Relaxed crystal structures

MgV2O6 (P-3), relaxed in r2SCAN:
{"group": "P-3", "cell": {"a": 4.861, "c": 4.547}, "sites": [["Mg", "1a", 0, 0, 0], ["V", "2d", "1/3", "2/3", 0.5731], ["O", "6g", 0.3555, 0.003, 0.2708]]}

MgV2O6 (P-3), relaxed in r2SCANh:
{"group": "P-3", "cell": {"a": 4.844, "c": 4.541}, "sites": [["Mg", "1a", 0, 0, 0], ["V", "2d", "1/3", "2/3", 0.5739], ["O", "6g", 0.3561, 0.0034, 0.2713]]}

Mg2V2O7 (P21/c), relaxed in r2SCAN:
{"group": "P2_1/c", "cell": {"a": 4.921, "b": 10.172, "c": 5.335, "beta": 97.47}, "sites": [["Mg", "4e", 0.8943, 0.3433, 0.0975], ["V", "4e", 0.3546, 0.3789, 0.6693], ["O", "2b", 0.5, 0.5, 0.5], ["O", "4e", 0.204, 0.4606, 0.8903], ["O", "4e", 0.1151, 0.3051, 0.4522], ["O", "4e", 0.625, 0.2848, 0.7887]]}

MgV2O6 (R-3), relaxed in r2SCAN:
{"group": "R-3", "cell": {"a": 4.947, "c": 15.179}, "sites": [["Mg", "3a", 0, 0, 0], ["V", "6c", 0, 0, 0.1926], ["O", "18f", 0.3243, 0.0554, 0.0938]]}

CaV2O6 (R-3), relaxed in r2SCAN:
{"group": "R-3", "cell": {"a": 4.984, "c": 17.037}, "sites": [["Ca", "3a", 0, 0, 0], ["V", "6c", 0, 0, 0.1879], ["O", "18f", 0.3306, 0.0541, 0.1025]]}
